Relaxed surfaces of MnO2 (P42/mnm)

Miller indices refer to the conventional cell with roughly a = 4.4 Å, c = 2.9 Å. A slab's termination, or an adsorbate's site, needn't be the most stable one. Unless it was free, the lattice is the bulk crystal's, which may come from another functional.

A (110) slab with O2H added as an adsorbate (HMn12O26, net moment 1.4 μB), relaxed in r2SCAN+U with the first 12 atoms held:
39
Lattice="5.7592 0 0 0 6.2041 0 0 0 22.9012" pbc="T T F"
O 2.875 6.202 5.92
O 5.754 6.202 5.863
O 1.397 1.902 6.934
O 4.353 1.901 6.933
O 1.397 4.295 6.928
O 4.353 4.295 6.928
Mn 2.875 3.099 7.046
Mn 1.462 6.201 7.078
Mn 4.288 6.2 7.078
Mn 5.754 3.099 7.239
O 2.875 6.198 8.314
O 5.754 6.198 8.323
O 5.755 3.105 9.04
O 2.874 3.104 9.085
Mn 5.754 0 10.239
O 1.437 1.217 10.226
O 4.313 1.217 10.223
Mn 4.303 3.102 10.25
O 1.436 4.987 10.236
O 4.312 4.987 10.233
Mn 2.875 0 10.261
Mn 1.446 3.102 10.251
O 2.877 3.096 11.452
O 5.752 3.098 11.481
O 2.878 0.009 12.109
O 5.752 0.009 12.117
Mn 2.88 3.106 13.245
Mn 1.433 0.005 13.389
Mn 4.313 0.004 13.396
Mn 0.005 3.107 13.353
O 1.453 4.294 13.431
O 1.452 1.921 13.451
O 4.297 1.922 13.471
O 4.297 4.292 13.454
O 2.871 0 14.528
O 5.757 6.202 14.536
O 5.679 3.145 15.33
O 1.137 3.143 15.907
H 0.918 3.225 16.851
